Relaxed structures: amorphous SiO2/HfO2 with an oxide layer of 75% Ce and 25% La

Each slab has the added oxide between SiO2 below and HfO2 above. Learned potentials melted, quenched and relaxed it. DFT then relaxed only its middle, for up to 12 steps.

A slab (Ce6Hf24La2O111Si24), relaxed in r2SCAN:
167
Lattice="10.5 0 0 0 10.5 0 0 0 30" pbc="T T F"
O 7.487 4.775 5.493
O 4.785 4.361 5.602
O 6.222 2.207 5.765
O 9.976 4.324 5.926
O 2.153 3.563 5.962
O 9.567 6.902 5.958
Si 6.265 3.812 6.051
O 1.538 8.068 6.178
O 0.274 1.742 6.252
Si 8.825 5.439 6.256
O 9.984 9.557 6.347
O 6.051 10.086 6.325
O 8.296 1.01 6.419
Si 0.625 3.317 6.496
Si 3.409 4.463 6.485
O 2.889 5.972 6.507
O 4.306 8.141 6.582
Si 6.728 1.001 6.749
Si 10.488 8.053 6.696
Si 9.77 0.587 6.84
Si 2.859 7.511 6.947
Si 5.507 8.925 7.328
O 6.395 3.799 7.672
O 8.242 5.737 7.742
O 6.797 7.999 7.766
O 3.838 4.085 8.019
O 0.604 3.731 8.051
O 0.049 7.833 8.348
O 9.853 0.628 8.447
O 6.477 1.127 8.377
O 2.609 7.785 8.53
Si 7.15 6.618 8.559
O 4.895 9.647 8.647
Si 5.287 4.387 8.681
O 5.663 5.964 8.747
Si 1.274 8.136 9.352
Si 5.898 0.118 9.542
O 1.5 1.852 9.546
Si 0.426 0.626 9.643
Si 0.957 3.415 9.586
O 1.204 9.699 9.839
O 7.855 6.806 10.005
O 1.898 4.617 10.071
O 5.077 3.87 10.201
O 7.157 9.793 10.183
O 10.217 3.398 10.637
O 1.294 7.214 10.676
O 5.141 0.777 10.84
O 3.762 6.147 10.864
O 10.046 0.844 10.973
Si 2.167 5.881 11.045
Si 4.809 4.992 11.373
Si 7.463 6.543 11.558
O 6.279 5.489 11.676
Si 7.559 9.349 11.707
Si 10.077 2.277 11.824
O 6.779 7.953 12.097
O 9.091 9.171 12.095
Si 5.406 0.797 12.473
O 1.802 5.504 12.563
O 0.874 1.988 12.744
O 8.75 2.42 12.68
O 8.54 6.17 12.661
O 6.806 10.432 12.693
O 4.161 4.51 12.76
Ce 0.665 9.762 12.85
O 5.821 2.149 13.223
O 4.189 0.06 13.286
Si 2.753 4.902 13.731
O 1.396 8.432 13.945
O 2.836 3.362 14.295
Ce 8.107 1.272 14.411
O 10.017 0.1 14.482
Ce 7.678 6.899 14.57
O 0.717 4.692 14.722
O 6.309 5.463 14.836
Si 3.726 0.066 14.88
Ce 5.185 3.572 14.889
O 3.388 5.846 14.858
O 9.803 7.246 14.935
O 2.122 0.162 14.987
Ce 1.082 2.345 14.984
Si 10.465 5.848 15.537
O 4.262 1.428 15.605
O 7.432 10.17 15.635
O 9.605 2.404 15.741
O 4.399 9.314 15.718
O 7.071 2.713 15.822
O 8.985 5.272 16.078
La 0.472 8.992 16.309
O 0.969 6.455 16.657
O 6.969 7.64 16.677
O 4.313 3.843 16.823
Hf 6.071 9.577 16.837
Hf 8.482 3.527 17.017
La 3.702 6.38 17.05
O 1.677 2.311 17.176
Hf 3.724 1.996 17.594
O 5.432 0.849 17.856
O 2.013 8.265 18.046
O 7.128 4.525 18.066
O 9.59 7.836 18.109
O 9.992 10.352 18.241
Hf 7.885 6.565 18.278
O 2.55 0.45 18.582
O 9.416 2.639 18.62
O 9.621 5.315 18.591
O 2.394 5.383 18.598
Hf 0.675 1.369 18.802
O 5.844 6.364 18.816
Hf 0.758 6.667 18.799
O 6.322 9.273 18.789
O 4.03 2.951 19.361
Hf 6.089 0.618 19.805
O 6.729 2.453 19.823
Hf 6.054 4.256 19.851
O 3.703 7.822 19.906
Hf 9.453 9.176 19.896
Hf 2.425 9.34 19.89
O 7.971 7.649 20.007
O 1 2.879 20.108
Hf 9.68 4.021 20.123
Hf 2.63 4.167 20.148
O 0.689 8.096 20.23
Ce 5.672 7.833 20.366
O 0.723 0.107 20.522
O 7.818 4.99 20.59
O 0.758 5.333 20.584
O 4.364 10.415 20.599
O 7.88 10.46 20.578
O 4.36 5.198 20.674
O 2.554 3.979 22.241
O 6.056 3.976 22.24
O 9.551 3.978 22.239
O 2.558 9.229 22.246
O 6.051 9.228 22.239
O 9.553 9.227 22.242
O 2.553 1.257 22.438
O 6.052 1.256 22.438
O 9.553 1.254 22.436
O 2.554 6.507 22.436
O 6.054 6.505 22.434
O 9.554 6.506 22.436
Hf 0.803 0.144 22.727
Hf 4.302 0.142 22.727
Hf 7.801 0.143 22.724
Hf 0.803 5.394 22.724
Hf 4.303 5.393 22.722
Hf 7.803 5.393 22.723
Hf 2.553 2.73 23.826
Hf 6.053 2.73 23.827
Hf 9.552 2.731 23.824
Hf 2.555 7.978 23.828
Hf 6.054 7.979 23.824
Hf 9.554 7.979 23.827
O 7.803 1.584 24.249
O 0.8 4.026 24.197
O 4.304 4.025 24.198
O 7.803 4.027 24.2
O 4.305 6.832 24.249
O 7.804 6.834 24.248
O 0.802 9.275 24.202
O 4.307 9.274 24.204
O 7.801 9.276 24.199
O 0.802 1.585 24.251
O 4.301 1.583 24.253
O 0.804 6.834 24.25

A slab (Ce6Hf24La2O111Si24), relaxed in r2SCAN:
167
Lattice="10.5 0 0 0 10.5 0 0 0 29" pbc="T T F"
O 8.751 1.072 5.013
O 0.899 1.515 5.129
O 9.747 3.645 5.22
O 7.981 8.925 5.29
O 6.188 0.344 5.49
O 3.649 1.097 5.544
O 9.071 6.394 5.497
Si 9.928 2.061 5.6
Si 7.746 10.481 5.73
O 7.373 4.471 5.869
Si 8.949 4.845 6.002
Si 2.13 1.106 6.128
Si 8.864 7.868 6.172
Si 5.07 1.144 6.343
O 10.311 8.581 6.251
O 5.533 2.681 6.509
O 1.906 10.106 6.705
Si 6.373 3.944 7.019
O 9.815 1.931 7.229
O 8.029 0.079 7.336
O 2.064 2.247 7.261
O 5.334 5.141 7.36
Si 0.784 9.171 7.388
O 9.45 4.824 7.559
O 8.181 7.773 7.657
O 4.922 0.519 7.843
O 1.421 7.861 8.073
Si 9.256 0.728 8.168
O 7.304 3.575 8.313
O 10.433 10.126 8.4
O 3.167 4.187 8.51
Si 4.35 5.271 8.629
Si 2.384 2.801 8.725
O 3.718 6.763 8.708
Si 8.589 4.506 8.926
Si 7.875 7.325 9.194
Si 2.466 7.578 9.264
Si 4.839 0.991 9.383
O 3.289 1.563 9.512
O 8.741 6.016 9.543
O 6.384 6.804 9.517
O 8.867 1.127 9.65
O 5.797 2.211 9.765
O 1.342 2.979 9.913
O 3.042 8.951 9.911
O 9.365 3.627 10.019
O 4.533 5.111 10.257
O 8.185 8.53 10.269
O 5.181 10.227 10.33
O 1.551 6.789 10.412
O 6.809 4.564 10.671
Si 9.102 2.237 10.807
Si 5.757 6.03 10.881
Si 4.286 9.04 11.014
Si 6.384 3.05 11.052
O 4.883 7.591 11.25
Ce 1.653 0.712 11.461
O 0.985 9.131 11.466
O 7.727 2.326 11.627
Ce 1.758 4.559 11.678
Si 0.838 7.573 11.735
O 10.286 1.87 11.821
Si 8.55 8.47 11.848
O 9.701 7.268 11.919
O 5.318 2.787 12.215
O 3.699 9.752 12.381
O 2.371 2.45 12.514
O 6.022 5.869 12.492
O 9.151 9.823 12.483
O 3.321 4.86 12.945
O 1.438 6.666 12.908
O 7.358 8.056 12.867
O 0.16 4.451 13.115
O 1.009 0.299 13.546
Hf 4.038 3.069 13.617
Si 6.425 6.93 13.621
Si 10.165 9.889 13.79
Ce 9.888 6.156 14.278
O 0.016 8.402 14.271
O 5.141 7.551 14.416
La 0.171 2.504 14.521
O 7.43 6.108 14.619
Ce 4.151 9.639 14.64
O 9.406 0.285 14.931
O 3.973 1.405 14.869
O 5.216 4.177 14.884
O 2.499 3.595 15.128
O 8.994 4.074 15.237
La 3.367 5.798 15.431
O 2.59 8.783 15.621
Hf 7.035 4.319 15.694
O 6.225 10.213 15.707
O 0.928 6.203 15.758
O 9.395 8.056 16.45
O 1.277 1.779 16.579
Hf 3.168 2.352 16.591
O 6.486 2.278 16.769
Hf 0.988 7.942 16.774
Si 5.887 0.744 16.895
Ce 8.728 9.9 16.86
O 4.312 0.576 17.326
O 6.704 5.296 17.268
O 9.207 1.618 17.523
O 3.767 4.086 17.52
O 2.845 7.016 17.5
O 0.417 9.854 17.792
O 6.793 0.228 18.2
Hf 0.541 1.785 18.442
O 0.221 7.271 18.607
O 2.796 1.985 18.659
Hf 7.721 2.402 18.751
O 6.814 7.551 18.794
O 0.716 3.679 18.873
O 8.615 4.187 18.858
Hf 6.964 5.583 19.21
O 6.051 3.577 19.336
Hf 3.375 7.259 19.336
O 8.738 9.319 19.272
Hf 3.424 0.084 19.417
O 4.69 8.952 19.369
Hf 10.399 5.38 19.491
Ce 3.976 3.666 19.578
O 2.194 8.829 19.626
Hf 0.159 9.145 19.697
Hf 6.736 9.236 19.651
O 1.326 0.629 19.994
O 4.943 6.003 19.958
O 4.943 1.14 20.1
O 8.674 1.427 20.098
O 1.838 6.045 20.093
O 8.687 6.295 20.134
O 3.374 4.894 21.668
O 6.875 4.895 21.666
O 10.382 4.902 21.671
O 3.376 10.146 21.663
O 6.88 10.145 21.664
O 10.374 10.151 21.665
O 3.377 2.172 21.86
O 6.879 2.171 21.859
O 10.377 2.179 21.857
O 3.377 7.421 21.862
O 6.879 7.421 21.86
O 10.379 7.427 21.859
Hf 1.625 1.06 22.146
Hf 5.127 1.058 22.147
Hf 8.629 1.059 22.149
Hf 8.629 6.31 22.15
Hf 1.627 6.308 22.154
Hf 5.127 6.308 22.151
Hf 6.878 3.643 23.249
Hf 3.378 8.895 23.248
Hf 6.879 8.894 23.249
Hf 10.378 8.897 23.249
Hf 3.376 3.643 23.251
Hf 10.378 3.645 23.251
O 1.628 4.938 23.63
O 5.126 4.936 23.623
O 8.625 4.937 23.621
O 1.626 10.189 23.618
O 5.127 10.187 23.62
O 8.626 10.188 23.624
O 1.625 2.495 23.675
O 5.128 2.495 23.674
O 8.629 2.496 23.677
O 1.628 7.748 23.678
O 5.128 7.746 23.674
O 8.629 7.746 23.677

A slab (Ce6Hf24La2O111Si24), relaxed in r2SCAN:
167
Lattice="10.5 0 0 0 10.5 0 0 0 30" pbc="T T F"
O 8.5 3.417 5.151
O 6.526 1.433 5.67
Si 7.221 2.867 6.071
O 3.839 0.305 6.239
O 5.876 3.805 6.284
Si 9.366 3.855 6.541
Si 5.399 0.698 6.636
O 9.153 5.465 6.693
O 0.466 3.497 6.761
O 6.089 9.77 6.904
O 1.533 9.385 7.091
Si 2.679 0.043 7.387
O 8.234 2.994 7.423
O 3.312 3.668 7.384
O 7.688 7.738 7.481
O 1.906 1.447 7.619
Si 4.943 3.433 7.595
Si 1.785 3.06 7.686
O 5.182 1.82 7.826
Si 8.811 6.591 7.814
O 10.291 7.312 8.006
Si 6.584 8.789 8.071
Si 1.046 8.331 8.269
O 2.461 7.602 8.713
O 5.242 8.067 8.694
O 3.459 9.999 8.733
O 5.672 4.279 8.774
O 8.081 5.749 9.012
O 7.314 9.8 9.12
O 1.367 3.552 9.182
Si 3.756 8.474 9.265
O 0.505 9.265 9.483
Si 6.902 4.862 9.697
Si 7.491 10.339 10.636
O 7.687 1.438 10.653
O 7.821 3.922 10.675
Si 1.064 3.447 10.756
O 6.235 5.824 10.844
O 3.915 8.489 10.814
O 10.142 2.666 10.887
Si 10.267 8.947 10.954
O 9.788 7.392 11.095
O 8.871 9.743 11.122
O 0.92 5.001 11.224
Si 8.575 2.607 11.305
O 2.247 2.742 11.601
O 6.244 9.94 11.633
O 4.595 3.998 11.753
O 4.318 1.258 11.87
Si 5.407 5.334 12.198
O 2.14 7.265 12.201
Si 3.624 7.881 12.248
O 0.648 9.511 12.187
Si 3.703 2.728 12.332
Ce 8.63 6.085 12.405
Si 1.447 5.826 12.538
Si 5.066 0.029 12.609
O 4.588 6.662 12.62
O 8.526 2.692 12.901
O 4.049 9.241 13.118
O 2.465 4.943 13.377
O 6.482 5.16 13.367
O 0.105 6.001 13.4
Si 0.304 9.669 13.812
O 3.859 2.76 13.934
O 5.712 0.516 14.009
O 8.342 7.283 13.975
O 9.265 9.987 14.072
O 1.395 0.227 14.437
Si 8.666 3.087 14.505
O 8.734 4.756 14.468
O 0.829 8.28 14.576
O 7.158 2.975 15.141
La 7.367 9.314 15.161
Hf 5.127 2.024 15.327
O 9.917 2.507 15.278
Ce 2.971 5.094 15.484
Hf 6.885 5.193 15.544
Ce 2.869 9.352 15.493
Ce 9.966 6.62 15.558
O 3.492 7.223 15.63
O 6.255 7.066 15.715
O 5.068 4.219 15.868
O 3.596 0.924 16.005
O 7.404 0.679 16.451
O 1.047 5.673 16.559
O 9.227 8.519 16.6
O 4.903 9.275 16.589
La 1.101 1.641 16.656
O 2.724 3.483 16.905
O 8.477 5.453 16.917
O 1.203 9.54 17.007
Hf 4.944 7.317 17.29
O 5.601 2.214 17.403
Si 10.246 9.232 17.628
Si 7.168 1.607 17.699
O 6.177 5.514 17.825
O 3.612 5.737 17.76
Hf 4.738 4.034 18.103
O 9.859 0.158 18.318
O 8.115 2.799 18.277
O 0.531 2.949 18.579
O 6.14 8.32 18.646
O 3.422 8.393 18.601
Ce 1.548 4.845 18.703
Ce 4.654 10.314 18.66
O 2.889 0.892 18.857
Hf 7.887 4.84 18.855
O 6.774 0.717 19.024
O 10.225 8.271 18.971
O 9.889 5.209 19.449
O 3.369 3.699 19.532
O 6.122 3.782 19.631
O 7.892 6.445 20.187
O 1.454 6.492 20.277
Hf 10.047 10.204 20.318
Hf 10.075 2.816 20.397
O 4.649 6.541 20.445
Hf 3.014 7.778 20.444
Hf 2.802 2.059 20.487
Hf 6.791 2.121 20.549
Hf 9.913 7.05 20.505
Hf 6.257 7.638 20.478
O 4.799 1.543 20.645
O 0.88 1.201 20.667
O 8.728 1.223 20.678
O 8.275 3.733 20.94
O 4.751 9.113 20.934
O 1.295 3.729 21.011
O 8.561 8.89 20.976
O 1.228 9.032 20.996
O 3.052 2.554 22.602
O 6.549 2.558 22.605
O 10.055 2.562 22.6
O 3.054 7.806 22.593
O 6.553 7.809 22.597
O 10.053 7.811 22.601
O 3.053 5.08 22.789
O 6.554 5.084 22.792
O 10.052 5.088 22.798
O 3.055 10.332 22.795
O 6.555 10.337 22.79
O 10.055 10.338 22.787
Hf 1.3 3.969 23.084
Hf 4.803 3.965 23.083
Hf 8.304 3.972 23.085
Hf 1.304 9.22 23.079
Hf 4.805 9.219 23.079
Hf 8.305 9.22 23.08
Hf 3.054 1.303 24.186
Hf 6.554 1.303 24.185
Hf 10.055 1.305 24.182
Hf 3.054 6.553 24.177
Hf 6.554 6.556 24.18
Hf 10.054 6.558 24.186
O 1.302 0.154 24.608
O 4.807 0.156 24.607
O 8.305 0.155 24.608
O 1.3 2.597 24.558
O 4.799 2.598 24.562
O 8.306 2.596 24.555
O 1.306 5.407 24.609
O 4.804 5.407 24.603
O 8.301 5.408 24.614
O 1.306 7.848 24.552
O 4.803 7.848 24.551
O 8.303 7.85 24.553

A slab (Ce6Hf24La2O111Si24), relaxed in r2SCAN:
167
Lattice="10.5 0 0 0 10.5 0 0 0 29" pbc="T T F"
O 1.021 2.878 5.094
O 8.848 3.365 5.074
O 9.662 0.844 5.224
O 8.934 8.699 5.221
O 3.728 3.622 5.259
O 1.872 5.429 5.28
O 8.555 5.945 5.303
O 5.6 1.878 5.562
Si 10.038 2.383 5.613
O 6.349 4.383 5.555
Si 2.183 3.877 5.689
Si 7.954 4.515 5.82
O 3.03 7.819 5.908
Si 5.149 3.364 6.007
Si 9.135 7.288 6.022
Si 8.817 10.15 5.956
O 4.617 9.996 6.076
O 7.244 10.468 6.072
Si 1.817 6.752 6.236
O 0.26 7.228 6.2
Si 5.798 0.552 6.452
Si 4.233 8.568 6.742
O 5.679 7.827 6.938
O 10.024 2.492 7.241
O 2.139 3.711 7.31
O 8.171 4.303 7.435
O 8.223 7.359 7.381
O 9.385 9.998 7.457
O 4.959 3.397 7.635
O 2.187 6.271 7.747
O 5.723 0.973 8.034
Si 6.803 7.678 8.107
Si 9.48 3.697 8.183
O 0.044 4.913 8.286
Si 1.66 4.864 8.342
O 3.749 8.803 8.257
O 1.15 9.013 8.254
Si 10.202 9.527 8.738
Si 5.246 2.296 8.829
O 6.423 6.326 8.88
O 6.899 8.96 9.044
Ce 1.722 1.565 9.053
Si 2.481 8.805 9.226
O 0.046 0.406 9.486
O 3.835 1.968 9.516
O 9.017 3.222 9.63
O 6.445 2.69 9.789
O 2.455 4.778 9.752
O 9.325 8.66 9.827
O 2.718 10.094 10.273
Si 7.779 8.742 10.411
Si 6.39 6.097 10.48
O 2.586 7.781 10.495
O 1.466 2.261 10.746
Si 7.691 3.281 10.652
O 4.797 6.032 10.814
O 7.252 4.831 10.916
Si 3.474 5.099 11.076
O 7.255 7.355 11.09
O 7.339 9.911 11.411
Si 3.206 8.978 11.515
O 4.1 3.714 11.58
O 4.822 8.902 11.577
O 8.018 2.615 12.033
O 5.208 0.931 12.073
Ce 3.272 1.903 12.157
Si 5.898 10.002 12.202
O 2.619 5.7 12.311
O 2.583 9.426 12.891
O 1.427 3.398 13.067
Si 1.746 4.946 13.491
O 0.34 5.815 13.485
O 6.199 9.606 13.751
O 3.299 2.011 14.218
La 7.99 2.928 14.279
O 8.524 0.441 14.399
O 10.492 8.325 14.443
Si 10.227 6.739 14.658
O 0.799 0.473 14.821
Hf 1.21 2.452 14.948
O 2.443 4.758 14.948
Si 7.052 10.424 14.885
Hf 2.229 9.276 14.982
O 9.952 3.169 15.228
O 6.005 4.217 15.211
O 8.712 6.434 15.214
O 6.316 1.289 15.36
O 3.172 7.563 15.484
Hf 9.783 9.87 15.757
Ce 4.568 2.707 15.913
La 6.159 6.453 15.95
O 3.546 10.355 15.895
O 0.529 6.304 16.025
O 7.519 9.31 15.985
O 2.142 2.532 16.678
O 1.092 9.194 16.699
Ce 2.597 6.237 17.059
O 9.331 0.482 17.349
Hf 9.459 6.347 17.323
O 4.189 3.962 17.546
O 7.521 5.807 17.585
O 9.277 8.359 17.57
O 4.702 6.439 17.814
O 5.51 9.136 17.768
Hf 3.655 10.042 17.865
O 4.411 1.458 18.054
Hf 7.584 9.567 18.149
O 9.651 4.509 18.208
O 2.847 8.31 18.518
Hf 2.548 2.556 18.605
O 0.686 6.667 18.576
O 1.9 0.468 18.751
O 2.318 4.723 18.88
O 7.24 0.852 19.026
Ce 0.743 8.873 18.97
Ce 9.644 1.505 19.276
O 6.247 3.447 19.388
Hf 4.605 4.86 19.461
Hf 7.738 4.878 19.465
O 0.859 2.857 19.622
Hf 5.208 7.962 19.589
O 7.122 8.421 19.577
Hf 0.405 4.873 19.726
Hf 5.529 1.509 19.762
O 6.218 6.07 19.861
O 9.483 9.978 19.94
O 4.457 10.074 19.991
O 9.178 6.16 20.13
O 3.882 2.93 20.172
O 8.834 3.22 20.227
O 3.786 6.537 20.266
O 5.183 1.262 21.812
O 10.43 1.26 21.793
O 5.181 4.761 21.812
O 10.43 4.754 21.797
O 5.183 8.256 21.811
O 10.431 8.26 21.795
O 2.655 1.258 22
O 7.902 1.256 21.996
O 2.656 4.755 22.002
O 7.901 4.757 21.99
O 2.657 8.26 22.001
O 7.902 8.255 21.987
Hf 3.773 3.006 22.298
Hf 9.019 3.007 22.275
Hf 3.774 6.508 22.295
Hf 9.021 6.506 22.274
Hf 3.771 10.009 22.294
Hf 9.019 10.006 22.273
Hf 1.178 1.256 23.383
Hf 6.438 1.255 23.394
Hf 1.182 4.754 23.384
Hf 6.438 4.756 23.391
Hf 1.182 8.257 23.382
Hf 6.439 8.254 23.389
O 10.388 3.006 23.75
O 10.389 6.507 23.749
O 10.386 10.012 23.748
O 2.33 3.004 23.819
O 5.144 3.01 23.771
O 7.586 3.007 23.807
O 2.329 6.506 23.811
O 5.142 6.508 23.771
O 7.587 6.506 23.805
O 2.327 10.007 23.815
O 5.142 10.009 23.766
O 7.586 10 23.808

A slab (Ce6Hf24La2O111Si24), relaxed in r2SCAN:
167
Lattice="10.5 0 0 0 10.5 0 0 0 30" pbc="T T F"
O 0.058 4.29 5.346
O 0.013 8.662 5.338
O 8.322 10.027 5.417
O 9.067 2.102 5.454
O 1.52 6.485 5.589
O 8.272 7.332 5.612
O 6.614 1.457 5.736
O 2.605 4.09 5.711
O 2.578 8.879 5.678
O 8.034 4.657 5.808
Si 9.26 3.594 6.015
Si 9.034 8.709 5.987
Si 8.101 0.973 6.09
Si 1.323 4.971 6.085
Si 1.286 8.006 6.066
O 4.821 10.1 6.101
O 4.25 2.17 6.195
O 4.728 7.453 6.232
O 4.949 4.838 6.534
Si 3.943 8.838 6.528
Si 5.319 1.043 6.591
Si 3.852 3.66 6.623
Si 8.076 6.075 6.615
Si 5.199 6.271 7.238
O 6.773 6.34 7.499
O 9.481 3.463 7.632
O 9.126 8.83 7.612
O 8.233 0.871 7.713
O 1.112 4.947 7.714
O 9.29 6.03 7.697
O 1.049 8.034 7.679
O 3.565 8.89 8.107
O 5.707 0.946 8.181
O 3.523 3.583 8.183
Si 10.117 4.784 8.336
Si 10.39 8.672 8.614
O 4.507 6.543 8.685
O 0.307 10.265 8.72
Si 7.152 0.854 8.932
O 1.491 1.993 8.96
Si 3.625 7.746 9.286
Si 2.749 2.957 9.434
O 2.251 6.968 9.691
Si 0.471 0.942 9.805
O 7.26 2.226 9.791
O 10.474 5.141 9.885
O 7.277 10.069 9.901
O 10.265 8.104 10.128
O 9.758 1.938 10.216
O 2.286 4.257 10.303
O 3.759 2.1 10.371
Si 1.52 5.699 10.36
O 4.29 8.411 10.588
Si 8.355 2.283 10.98
O 0.414 10.446 11.171
Si 7.439 10.011 11.518
Si 10.294 8.96 11.555
Si 3.311 1.604 11.86
O 8.587 3.56 11.858
O 1.344 5.983 11.914
O 8.683 9.079 11.921
O 3.622 0.015 12.001
O 7.81 1.048 11.986
O 1.725 1.926 11.996
Si 4.422 9.102 12.055
O 6.076 9.501 12.26
Ce 0.342 3.904 12.472
O 0.597 8.623 12.902
O 4.115 2.383 13.043
O 3.972 8.182 13.266
O 10.09 2.314 13.707
O 2.23 4.177 13.703
O 9.945 5.442 13.713
Ce 0.615 0.44 13.973
La 2.12 6.778 14.104
Si 3.14 2.929 14.271
Ce 7.922 2.213 14.43
O 7.593 4.254 14.37
O 8.725 0.197 14.555
Si 8.598 5.521 14.627
O 7.768 6.904 14.601
O 2.234 1.634 14.719
La 6.757 8.911 14.917
O 4.032 3.454 15.495
O 3.562 6.409 15.913
O 0.379 10.387 16.003
O 8.99 2.33 16.237
O 1.273 4.831 16.247
O 9.091 5.363 16.175
O 6.904 0.477 16.471
O 8.509 8.796 16.471
O 2.722 8.956 16.507
O 5.896 7.729 16.745
Hf 9.005 0.261 16.846
Hf 3.192 4.642 16.866
Ce 7.954 6.93 17.34
Ce 10.38 3.862 17.462
Hf 3.987 7.767 17.506
Ce 1.693 10.295 17.874
O 2.237 3.076 17.972
O 10.342 1.245 18.215
O 4.658 4.834 18.336
O 4.744 9.67 18.259
Hf 6.222 0.547 18.415
O 4.991 2.144 18.405
O 7.64 5.034 18.429
O 2.617 6.186 18.375
O 0.028 8.803 18.519
O 10.201 5.893 18.6
O 7.542 2.151 18.878
O 8.201 10.284 18.89
Hf 6.303 3.711 19.069
O 2.565 8.683 19.088
Hf 1.079 7.223 19.266
Hf 3.305 2.571 19.547
O 8.023 7.389 19.47
O 9.737 3.593 19.625
O 4.675 7.375 19.741
O 2.784 0.735 19.852
Hf 9.283 1.658 19.976
Hf 3.73 5.61 20.174
Hf 8.822 5.561 20.224
Hf 9.121 8.986 20.205
Hf 4.224 9.314 20.271
O 5.761 0.164 20.449
O 4.829 3.7 20.543
O 2.256 3.972 20.656
O 10.428 10.453 20.694
O 7.264 4.214 20.817
O 10.223 7.356 20.81
O 2.171 6.684 20.965
O 7.995 1.405 21.605
O 10.475 2.063 21.802
O 2.936 9.579 21.845
O 10.133 5.132 21.909
O 7.946 6.306 22.015
O 4.529 5.521 22.131
O 8.118 9.137 22.071
O 5.434 8.895 22.212
Hf 1.323 0.344 22.412
Hf 1.037 3.689 22.377
Hf 6.021 4.002 22.398
Hf 6.463 0.24 22.48
O 5.326 2.08 22.552
Hf 0.929 6.951 22.634
O 0.471 8.92 22.748
O 2.35 2.24 22.904
Hf 6.601 7.424 23.16
Hf 9.02 1.925 23.322
O 7.654 3.421 23.444
O 1.965 5.146 23.383
Hf 8.809 5.233 23.54
Hf 3.808 9.06 23.615
O 6.531 5.496 23.846
O 2.512 7.474 23.841
Hf 9.193 9.204 23.781
O 10.341 0.476 23.933
Hf 3.819 5.733 23.946
O 7.843 0.382 23.988
Hf 3.936 1.831 23.985
O 10.117 3.614 23.965
O 9.892 6.893 24.026
O 2.614 0.123 24.145
O 5.127 0.141 24.106
O 4.897 7.446 24.379
O 4.266 3.781 24.46
O 7.66 8.182 24.552
